Relaxed point defects in CaAl3 (P63/mmc)

Each is one defect in a periodic cell, named by the atoms that it adds and removes. Nearby atoms may have rearranged, and its site needn't be the most stable one. Unless it was free, the lattice is the bulk crystal's, which may come from another functional.

One interstitial N atom (Al36Ca12N), relaxed in r2SCAN with the lattice free:
49
Lattice="-0.0214 -0.0122 -8.9084 -1.0969 -10.8983 -0.0159 -9.9864 4.4998 -0.0157" pbc="T T T"
Al -2.636 -9.942 -7.83
Ca -7.385 -7.699 -7.804
Al -4.036 -7.543 -7.816
Al -9.884 -5.697 -7.785
Al -2.798 -5.05 -7.803
Al -5.576 -4.876 -7.816
Ca -10.336 -2.542 -7.824
Al -6.954 -2.464 -7.83
Ca -3.298 -1.934 -7.809
Al -5.805 0.035 -7.769
Al -8.521 0.283 -7.813
Al -9.931 2.725 -7.813
Al -1.2 -9.113 -5.566
Al -2.578 -6.701 -5.58
Al -5.355 -6.527 -5.592
Ca -7.804 -4.535 -5.587
Al -4.118 -4.034 -5.58
Ca -0.768 -3.878 -5.592
Al -5.517 -1.635 -5.566
Al -8.255 -1.38 -5.627
Al -1.252 -0.713 -5.611
Al -7.112 1.096 -5.583
Ca -3.758 1.255 -5.571
Al -8.522 3.538 -5.583
Al -2.648 -9.899 -3.364
Al -4.061 -7.508 -3.353
Al -2.781 -5.041 -3.363
Al -5.558 -4.915 -3.353
Ca -10.322 -2.505 -3.366
Al -6.922 -2.497 -3.364
Ca -3.259 -1.941 -3.35
Al -8.485 0.32 -3.355
Al -9.881 2.737 -3.355
Ca -7.441 -7.731 -3.342
Al -9.906 -5.634 -3.339
Al -5.761 -0.016 -3.323
N -8.511 1.917 -2.244
Al -8.213 -1.431 -1.164
Al -1.21 -9.068 -1.124
Al -2.574 -6.65 -1.134
Al -5.351 -6.524 -1.124
Ca -7.797 -4.561 -1.137
Al -4.071 -4.057 -1.134
Ca -0.69 -3.834 -1.146
Al -5.483 -1.666 -1.124
Al -1.274 -0.651 -1.149
Al -7.141 1.096 -1.132
Ca -3.776 1.274 -1.121
Al -8.536 3.513 -1.132
